Relaxed structures: R-3m PtCoO2(0001) on Amm2 BaTiO3(100)

12 cells of PtCoO2(0001) on 5 of BaTiO3(100), with [1-210] along [010]; the film is strained by +0.7% and −2.9% in the plane and +0.6% along its normal. The learned potential PET-MAD placed the film on the substrate, for up to three pairs of terminations. DFT then relaxed up to 6 Å on each side of the interface, with the rest of the substrate held and the rest of the film rigid, and the same atoms of each slab alone.

The interface (25 Ba, 24 Co, 123 O, 24 Pt and 25 Ti atoms), relaxed in r2SCAN+rVV10:
221
Lattice="-4.0028 4.0134 0 -12.0613 -8.0268 0 0 0 43.2" pbc="T T F"
O -14.007 -5.962 6.721
O -9.994 -5.962 6.721
O -9.983 -1.949 6.721
O -5.97 -1.949 6.721
O -5.959 2.065 6.721
Ba -12.046 -4.016 6.768
Ba -8.033 -4.016 6.768
Ba -8.022 -0.002 6.768
Ba -4.009 -0.002 6.768
Ba -3.998 4.011 6.768
Ti -10.077 -6.054 8.613
O -11.99 -5.98 8.627
O -14.016 -3.945 8.627
O -10.003 -3.945 8.627
O -5.99 -3.945 8.627
O -11.98 -1.967 8.627
Ti -10.067 -2.04 8.613
O -7.966 -1.967 8.627
Ti -6.053 -2.04 8.613
O -3.953 -1.967 8.627
O -5.979 0.068 8.627
O -1.966 0.068 8.627
Ti -6.043 1.973 8.613
O -3.943 2.046 8.627
Ti -2.029 1.973 8.613
O -14.008 -5.965 10.656
O -9.995 -5.965 10.656
Ba -16.058 -4.01 10.664
Ba -12.045 -4.01 10.664
Ba -8.031 -4.01 10.664
O -9.984 -1.951 10.656
O -5.971 -1.951 10.656
Ba -8.021 0.003 10.664
Ba -4.007 0.003 10.664
O -5.96 2.062 10.656
Ti -10.091 -6.062 12.626
O -11.975 -5.971 12.626
O -14.009 -3.932 12.626
O -9.995 -3.932 12.626
O -5.982 -3.932 12.626
O -11.964 -1.958 12.626
Ti -10.08 -2.048 12.626
O -7.951 -1.958 12.626
Ti -6.067 -2.048 12.626
O -3.937 -1.958 12.626
O -5.971 0.081 12.626
O -1.958 0.081 12.626
Ti -6.056 1.965 12.626
Ti -2.043 1.965 12.626
O -3.927 2.055 12.626
Ba -12.056 -8.021 14.611
O -14.008 -5.965 14.611
O -9.994 -5.965 14.611
Ba -12.045 -4.008 14.611
Ba -8.032 -4.008 14.611
O -9.984 -1.952 14.611
O -5.97 -1.952 14.611
Ba -8.021 0.005 14.611
Ba -4.008 0.005 14.611
O -5.96 2.062 14.611
Ti -10.091 -6.062 16.597
O -11.975 -5.971 16.597
O -14.009 -3.932 16.597
O -9.995 -3.932 16.597
O -5.982 -3.932 16.597
O -11.964 -1.958 16.597
Ti -10.08 -2.048 16.597
O -7.951 -1.958 16.597
Ti -6.067 -2.048 16.597
O -3.937 -1.958 16.597
O -5.971 0.081 16.597
O -1.958 0.081 16.597
Ti -6.056 1.965 16.597
Ti -2.043 1.965 16.597
O -3.927 2.055 16.597
Ba -12.056 -8.021 18.583
O -14.008 -5.965 18.583
O -9.994 -5.965 18.583
Ba -12.045 -4.008 18.583
Ba -8.032 -4.008 18.583
O -9.984 -1.952 18.583
O -5.97 -1.952 18.583
Ba -8.021 0.005 18.583
Ba -4.008 0.005 18.583
O -5.96 2.062 18.583
Ti -10.075 -6.039 20.526
Ti -6.065 -2.036 20.533
O -1.936 0.083 20.548
Ti -6.04 1.971 20.515
O -3.916 2.044 20.548
Ti -2.013 1.981 20.513
O -11.974 -5.957 20.555
O -9.973 -3.951 20.6
O -14.013 -3.93 20.558
O -5.979 -3.919 20.624
Ti -10.036 -2.069 20.602
O -11.948 -1.961 20.628
O -7.946 -1.961 20.593
O -3.927 -1.944 20.56
O -5.976 0.088 20.556
Ba -16.038 -4.015 22.483
Ba -3.936 0.046 22.482
O -14.013 -5.993 22.562
O -10.064 -6.019 22.578
Ba -12.061 -3.98 22.552
O -9.929 -2.007 22.627
O -5.928 -1.876 22.572
Ba -8.005 0.081 22.551
O -5.933 2.061 22.56
Ba -7.904 -4.089 22.696
Ti -10.15 -6.074 24.468
Ti -5.889 -1.806 24.462
O -2.198 0.044 24.547
Ti -1.981 1.988 24.482
Ti -5.903 2.078 24.478
O -3.952 2.297 24.549
O -12.101 -6.394 24.57
O -13.86 -4.12 24.591
O -10.469 -4.124 24.595
Ti -9.686 -2.276 24.62
O -3.813 -2.103 24.587
O -7.828 -1.487 24.598
O -5.55 0.144 24.57
O -5.994 -3.644 24.654
O -12.31 -1.942 24.658
Pt -11.876 -6.742 26.597
Pt -13.754 -4.575 26.611
Pt -10.953 -4.232 26.645
Pt -8.43 -3.512 26.617
Pt -3.354 -2.202 26.61
Pt -7.705 -1 26.642
Pt -5.197 -0.074 26.596
Pt -2.346 0.321 26.586
Pt -4.221 2.453 26.586
Pt -5.848 -3.144 26.66
Pt -12.818 -2.074 26.66
Pt -10.292 -1.654 26.743
O -11.761 -6.872 28.607
O -13.743 -4.856 28.605
O -5.047 -0.183 28.604
O -2.37 0.473 28.597
O -7.069 1.818 28.605
O -4.364 2.495 28.595
O -11.069 -4.211 28.659
O -5.737 -2.889 28.661
O -13.06 -2.176 28.661
O -7.717 -0.862 28.654
O -8.378 -3.551 28.796
O -10.402 -1.524 28.831
Co -12.214 -5.339 29.619
Co -14.214 -3.329 29.616
Co -6.167 -1.308 29.627
Co -3.498 -0.644 29.603
Co -0.826 0.021 29.6
Co -8.169 0.695 29.631
Co -5.496 1.362 29.598
Co -2.826 2.03 29.598
Co -9.527 -4.668 29.679
Co -6.845 -3.99 29.727
Co -11.534 -2.664 29.689
Co -8.839 -1.99 29.71
O -13.349 -6.465 30.595
O -10.683 -5.814 30.615
O -15.344 -4.455 30.594
O -12.687 -3.806 30.616
O -7.273 -2.413 30.645
O -4.618 -1.765 30.605
O -1.951 -1.106 30.593
O -9.267 -0.418 30.649
O -6.613 0.245 30.603
O -3.951 0.907 30.591
O -7.991 -5.133 30.661
O -9.986 -3.125 30.655
Pt -13.334 -6.457 32.632
Pt -10.656 -5.789 32.632
Pt -7.979 -5.12 32.632
Pt -15.335 -4.451 32.632
Pt -12.658 -3.782 32.632
Pt -9.98 -3.113 32.632
Pt -7.303 -2.444 32.632
Pt -4.626 -1.775 32.632
Pt -1.948 -1.106 32.632
Pt -9.304 -0.437 32.632
Pt -6.627 0.231 32.632
Pt -3.95 0.9 32.632
O -13.336 -6.46 34.6
O -10.659 -5.791 34.6
O -7.981 -5.122 34.6
O -15.338 -4.454 34.6
O -12.66 -3.785 34.6
O -9.983 -3.116 34.6
O -7.306 -2.447 34.6
O -4.628 -1.778 34.6
O -1.951 -1.109 34.6
O -9.307 -0.44 34.6
O -6.63 0.229 34.6
O -3.952 0.898 34.6
Co -11.788 -6.918 35.614
Co -13.789 -4.911 35.614
Co -11.112 -4.242 35.614
Co -8.435 -3.574 35.614
Co -5.757 -2.905 35.614
Co -13.114 -2.236 35.614
Co -10.436 -1.567 35.614
Co -7.759 -0.898 35.614
Co -5.081 -0.229 35.614
Co -2.404 0.44 35.614
Co -7.083 1.778 35.614
Co -4.405 2.447 35.614
O -12.238 -5.365 36.498
O -9.561 -4.697 36.498
O -6.883 -4.028 36.498
O -14.239 -3.359 36.498
O -11.562 -2.69 36.498
O -8.885 -2.021 36.498
O -6.207 -1.352 36.498
O -3.53 -0.683 36.498
O -0.853 -0.014 36.498
O -8.209 0.655 36.498
O -5.531 1.324 36.498
O -2.854 1.992 36.498

The strained slab of R-3m PtCoO2(0001) alone (24 Co, 48 O and 24 Pt atoms), relaxed in r2SCAN+rVV10:
96
Lattice="-4.0028 4.0134 0 -12.0613 -8.0268 0 0 0 23.04" pbc="T T F"
Pt -11.701 -6.906 6.571
Pt -13.703 -4.9 6.571
Pt -11.025 -4.231 6.571
Pt -8.348 -3.562 6.571
Pt -5.67 -2.893 6.571
Pt -13.027 -2.224 6.571
Pt -10.349 -1.555 6.571
Pt -7.672 -0.886 6.571
Pt -4.995 -0.217 6.571
Pt -2.317 0.452 6.571
Pt -6.996 1.789 6.571
Pt -4.319 2.458 6.571
O -11.688 -6.894 8.643
O -13.689 -4.887 8.643
O -11.012 -4.218 8.643
O -8.334 -3.55 8.643
O -5.657 -2.881 8.643
O -13.013 -2.212 8.643
O -10.336 -1.543 8.643
O -7.658 -0.874 8.643
O -4.981 -0.205 8.643
O -2.303 0.464 8.643
O -6.982 1.802 8.643
O -4.305 2.471 8.643
Co -12.141 -5.346 9.619
Co -9.464 -4.677 9.619
Co -6.787 -4.008 9.619
Co -14.143 -3.339 9.619
Co -11.465 -2.67 9.62
Co -8.788 -2.001 9.619
Co -6.111 -1.332 9.62
Co -3.433 -0.663 9.619
Co -0.756 0.005 9.62
Co -8.112 0.674 9.619
Co -5.435 1.343 9.619
Co -2.757 2.012 9.619
O -13.272 -6.473 10.607
O -10.594 -5.804 10.607
O -7.917 -5.135 10.607
O -15.273 -4.466 10.607
O -12.596 -3.797 10.607
O -9.918 -3.128 10.607
O -7.241 -2.46 10.607
O -4.563 -1.791 10.607
O -1.886 -1.122 10.607
O -9.242 -0.453 10.607
O -6.565 0.216 10.607
O -3.887 0.885 10.607
Pt -13.272 -6.474 12.614
Pt -10.595 -5.805 12.614
Pt -7.917 -5.136 12.614
Pt -15.273 -4.467 12.614
Pt -12.596 -3.798 12.614
Pt -9.919 -3.129 12.614
Pt -7.241 -2.46 12.614
Pt -4.564 -1.791 12.614
Pt -1.887 -1.122 12.614
Pt -9.243 -0.454 12.614
Pt -6.565 0.215 12.614
Pt -3.888 0.884 12.614
O -13.275 -6.476 14.582
O -10.597 -5.808 14.582
O -7.92 -5.139 14.582
O -15.276 -4.47 14.582
O -12.599 -3.801 14.582
O -9.921 -3.132 14.582
O -7.244 -2.463 14.582
O -4.567 -1.794 14.582
O -1.889 -1.125 14.582
O -9.245 -0.456 14.582
O -6.568 0.213 14.582
O -3.891 0.882 14.582
Co -11.726 -6.934 15.596
Co -13.728 -4.927 15.596
Co -11.05 -4.259 15.596
Co -8.373 -3.59 15.596
Co -5.696 -2.921 15.596
Co -13.052 -2.252 15.596
Co -10.374 -1.583 15.596
Co -7.697 -0.914 15.596
Co -5.02 -0.245 15.596
Co -2.342 0.424 15.596
Co -7.021 1.762 15.596
Co -4.344 2.43 15.596
O -12.176 -5.382 16.481
O -9.499 -4.713 16.481
O -6.822 -4.044 16.481
O -14.178 -3.375 16.481
O -11.5 -2.706 16.481
O -8.823 -2.037 16.481
O -6.146 -1.368 16.481
O -3.468 -0.699 16.481
O -0.791 -0.03 16.481
O -8.147 0.639 16.481
O -5.47 1.307 16.481
O -2.792 1.976 16.481

The interface (25 Ba, 24 Co, 123 O, 24 Pt and 25 Ti atoms), relaxed in r2SCAN+rVV10:
221
Lattice="-4.0028 4.0134 0 -12.0613 -8.0268 0 0 0 44.8" pbc="T T F"
O -11.905 -5.929 7.13
O -13.963 -3.867 7.131
O -9.95 -3.867 7.131
O -5.936 -3.867 7.131
O -11.894 -1.916 7.13
O -7.88 -1.916 7.13
O -3.867 -1.916 7.13
O -5.926 0.146 7.131
O -1.912 0.146 7.131
O -3.857 2.098 7.13
Ti -10.105 -6.077 7.251
Ti -10.095 -2.063 7.251
Ti -6.081 -2.063 7.251
Ti -6.071 1.95 7.251
Ti -2.057 1.95 7.251
Ba -12.053 -8.021 9.048
Ba -12.043 -4.007 9.048
Ba -8.029 -4.007 9.048
Ba -8.018 0.006 9.048
Ba -4.005 0.006 9.048
O -14 -5.959 9.13
O -9.987 -5.959 9.13
O -9.976 -1.945 9.13
O -5.963 -1.945 9.13
O -5.952 2.068 9.13
Ti -10.11 -6.079 11.133
O -11.954 -5.962 11.116
O -13.998 -3.913 11.117
O -9.984 -3.913 11.117
O -5.971 -3.913 11.117
Ti -10.099 -2.066 11.133
Ti -6.086 -2.066 11.133
O -11.943 -1.949 11.116
O -7.929 -1.949 11.116
O -3.916 -1.949 11.116
O -5.96 0.1 11.117
O -1.947 0.1 11.117
Ti -6.075 1.947 11.133
Ti -2.062 1.947 11.133
O -3.906 2.065 11.116
Ba -12.056 -8.021 13.097
O -14.008 -5.965 13.097
O -9.994 -5.965 13.097
Ba -12.045 -4.008 13.097
Ba -8.032 -4.008 13.097
O -9.984 -1.952 13.097
O -5.97 -1.952 13.097
Ba -8.021 0.005 13.097
Ba -4.008 0.005 13.097
O -5.96 2.062 13.097
Ti -10.091 -6.062 15.083
O -11.975 -5.971 15.083
O -14.009 -3.932 15.083
O -9.995 -3.932 15.083
O -5.982 -3.932 15.083
O -11.964 -1.958 15.083
Ti -10.08 -2.048 15.083
O -7.951 -1.958 15.083
Ti -6.067 -2.048 15.083
O -3.937 -1.958 15.083
O -5.971 0.081 15.083
O -1.958 0.081 15.083
Ti -6.056 1.965 15.083
Ti -2.043 1.965 15.083
O -3.927 2.055 15.083
Ba -12.056 -8.021 17.069
O -14.008 -5.965 17.069
O -9.994 -5.965 17.069
Ba -12.045 -4.008 17.069
Ba -8.032 -4.008 17.069
O -9.984 -1.952 17.069
O -5.97 -1.952 17.069
Ba -8.021 0.005 17.069
Ba -4.008 0.005 17.069
O -5.96 2.062 17.069
Ti -10.091 -6.062 19.055
O -11.975 -5.971 19.055
O -14.009 -3.932 19.055
O -9.995 -3.932 19.055
O -5.982 -3.932 19.055
O -11.964 -1.958 19.055
Ti -10.08 -2.048 19.055
O -7.951 -1.958 19.055
Ti -6.067 -2.048 19.055
O -3.937 -1.958 19.055
O -5.971 0.081 19.055
O -1.958 0.081 19.055
Ti -6.056 1.965 19.055
Ti -2.043 1.965 19.055
O -3.927 2.055 19.055
O -14.017 -5.974 20.977
O -10.004 -5.976 20.981
O -9.991 -1.959 20.978
O -5.98 -1.962 20.978
O -5.967 2.053 20.982
Ba -12.034 -8.002 21.082
Ba -12.026 -3.989 21.074
Ba -8.011 -3.989 21.075
Ba -7.996 0.029 21.077
Ba -3.986 0.026 21.073
O -12.036 -5.995 23.049
O -10.021 -3.995 23.037
O -6.006 -3.997 23.04
O -12.029 -1.979 23.04
O -8.014 -1.986 23.041
O -4.006 -1.983 23.043
O -5.998 0.012 23.046
O -1.984 0.015 23.049
Ti -9.976 -5.949 23.134
O -14.029 -3.995 23.055
Ti -5.965 -1.952 23.143
Ti -9.956 -1.929 23.135
O -3.993 2.03 23.054
Ti -5.942 2.077 23.138
Ti -13.985 -5.949 23.157
O -14.024 -5.997 24.945
O -10.011 -5.973 24.934
O -10.003 -1.974 24.931
O -6.002 -1.991 24.936
O -6.005 2.025 24.935
Ba -11.957 -3.917 25.138
Ba -3.983 0.034 25.102
Ba -11.982 -7.96 25.224
Ba -7.994 -3.975 25.219
Ba -7.97 0.048 25.228
O -10.39 -6.487 27.726
O -12.386 -4.474 27.719
O -9.702 -3.804 27.671
O -7.027 -3.133 27.688
O -4.33 -2.459 27.688
O -11.714 -1.791 27.671
O -9.01 -1.109 27.697
O -6.348 -0.433 27.689
O -3.667 0.22 27.725
O -0.986 0.874 27.712
O -5.661 2.231 27.75
O -3.01 2.903 27.712
Co -9.253 -5.351 28.629
Co -11.248 -3.338 28.638
Co -8.575 -2.673 28.635
Co -5.895 -2.001 28.623
Co -10.575 -0.668 28.632
Co -11.926 -6.022 28.661
Co -13.934 -4.009 28.66
Co -3.215 -1.337 28.657
Co -7.894 0.006 28.655
Co -5.223 0.675 28.659
Co -2.539 1.348 28.653
Co -4.544 3.348 28.672
O -10.793 -4.879 29.647
O -8.121 -4.224 29.636
O -5.446 -3.548 29.639
O -12.787 -2.879 29.647
O -10.119 -2.213 29.638
O -7.438 -1.548 29.64
O -4.772 -0.884 29.647
O -11.471 -7.565 29.666
O -13.473 -5.557 29.658
O -2.093 -0.197 29.661
O -6.768 1.131 29.659
O -4.08 1.796 29.662
Pt -11.474 -7.563 31.64
Pt -13.478 -5.559 31.636
Pt -10.799 -4.887 31.629
Pt -8.123 -4.222 31.624
Pt -5.448 -3.552 31.625
Pt -12.799 -2.881 31.629
Pt -10.123 -2.213 31.625
Pt -7.446 -1.548 31.625
Pt -4.773 -0.881 31.631
Pt -2.095 -0.206 31.637
Pt -6.77 1.131 31.636
Pt -4.091 1.797 31.637
O -11.479 -7.572 33.642
O -13.48 -5.566 33.642
O -10.803 -4.897 33.642
O -8.125 -4.228 33.642
O -5.448 -3.559 33.642
O -12.804 -2.89 33.642
O -10.127 -2.221 33.642
O -7.449 -1.552 33.642
O -4.772 -0.883 33.642
O -2.095 -0.214 33.642
O -6.773 1.123 33.642
O -4.096 1.792 33.642
Co -10.348 -6.445 34.619
Co -12.35 -4.439 34.619
Co -9.672 -3.77 34.619
Co -6.995 -3.101 34.619
Co -4.318 -2.432 34.619
Co -11.674 -1.763 34.619
Co -8.996 -1.094 34.619
Co -6.319 -0.425 34.619
Co -3.642 0.244 34.619
Co -0.964 0.913 34.619
Co -5.643 2.25 34.619
Co -2.966 2.919 34.619
O -11.896 -5.988 35.567
O -9.219 -5.319 35.567
O -13.898 -3.981 35.567
O -11.22 -3.312 35.567
O -8.543 -2.643 35.567
O -5.865 -1.974 35.567
O -3.188 -1.305 35.567
O -10.544 -0.636 35.567
O -7.867 0.033 35.567
O -5.189 0.701 35.567
O -2.512 1.37 35.567
O -4.513 3.377 35.567
Pt -11.901 -5.97 37.696
Pt -9.223 -5.301 37.696
Pt -13.902 -3.963 37.696
Pt -11.225 -3.294 37.696
Pt -8.547 -2.626 37.696
Pt -5.87 -1.957 37.696
Pt -3.192 -1.288 37.696
Pt -10.549 -0.619 37.696
Pt -7.871 0.05 37.696
Pt -5.194 0.719 37.696
Pt -2.517 1.388 37.696
Pt -4.518 3.395 37.696

The strained slab of R-3m PtCoO2(0001) alone (24 Co, 48 O and 24 Pt atoms), relaxed in r2SCAN+rVV10:
96
Lattice="-4.0028 4.0134 0 -12.0613 -8.0268 0 0 0 23.04" pbc="T T F"
O -10.374 -6.471 6.522
O -12.376 -4.464 6.522
O -9.699 -3.796 6.522
O -7.021 -3.127 6.522
O -4.344 -2.458 6.522
O -11.7 -1.789 6.522
O -9.023 -1.12 6.522
O -6.345 -0.451 6.522
O -3.668 0.218 6.522
O -0.99 0.887 6.522
O -5.669 2.225 6.522
O -2.992 2.893 6.522
Co -11.925 -6.016 7.42
Co -9.248 -5.347 7.42
Co -13.926 -4.009 7.42
Co -11.249 -3.34 7.42
Co -8.572 -2.672 7.42
Co -5.894 -2.003 7.42
Co -3.217 -1.334 7.42
Co -10.573 -0.665 7.42
Co -7.896 0.004 7.42
Co -5.218 0.673 7.42
Co -2.541 1.342 7.42
Co -4.542 3.348 7.42
O -11.469 -7.563 8.44
O -13.47 -5.556 8.44
O -10.793 -4.887 8.44
O -8.116 -4.218 8.44
O -5.438 -3.549 8.44
O -12.795 -2.881 8.44
O -10.117 -2.211 8.44
O -7.44 -1.543 8.441
O -4.762 -0.874 8.44
O -2.085 -0.205 8.44
O -6.764 1.133 8.44
O -4.087 1.802 8.44
Pt -11.474 -7.567 10.421
Pt -13.475 -5.56 10.421
Pt -10.798 -4.891 10.421
Pt -8.12 -4.222 10.422
Pt -5.443 -3.553 10.421
Pt -12.799 -2.884 10.422
Pt -10.122 -2.215 10.421
Pt -7.444 -1.546 10.422
Pt -4.767 -0.878 10.421
Pt -2.09 -0.209 10.421
Pt -6.768 1.129 10.421
Pt -4.091 1.798 10.421
O -11.477 -7.569 12.428
O -13.479 -5.562 12.428
O -10.801 -4.893 12.428
O -8.124 -4.224 12.428
O -5.447 -3.555 12.428
O -12.803 -2.887 12.428
O -10.125 -2.218 12.428
O -7.448 -1.549 12.428
O -4.771 -0.88 12.428
O -2.093 -0.211 12.428
O -6.772 1.127 12.428
O -4.095 1.796 12.428
Co -10.347 -6.442 13.405
Co -12.348 -4.435 13.405
Co -9.671 -3.766 13.405
Co -6.994 -3.098 13.405
Co -4.316 -2.429 13.405
Co -11.672 -1.76 13.405
Co -8.995 -1.091 13.405
Co -6.318 -0.422 13.405
Co -3.64 0.247 13.405
Co -0.963 0.916 13.405
Co -5.642 2.254 13.405
Co -2.964 2.923 13.405
O -11.895 -5.984 14.353
O -9.217 -5.315 14.353
O -13.896 -3.977 14.353
O -11.219 -3.309 14.353
O -8.541 -2.64 14.353
O -5.864 -1.971 14.353
O -3.187 -1.302 14.353
O -10.543 -0.633 14.353
O -7.865 0.036 14.353
O -5.188 0.705 14.353
O -2.511 1.374 14.353
O -4.512 3.38 14.353
Pt -11.899 -5.967 16.482
Pt -9.222 -5.298 16.482
Pt -13.9 -3.96 16.482
Pt -11.223 -3.291 16.482
Pt -8.546 -2.622 16.482
Pt -5.868 -1.953 16.482
Pt -3.191 -1.284 16.482
Pt -10.547 -0.615 16.482
Pt -7.87 0.053 16.482
Pt -5.192 0.722 16.482
Pt -2.515 1.391 16.482
Pt -4.516 3.398 16.482
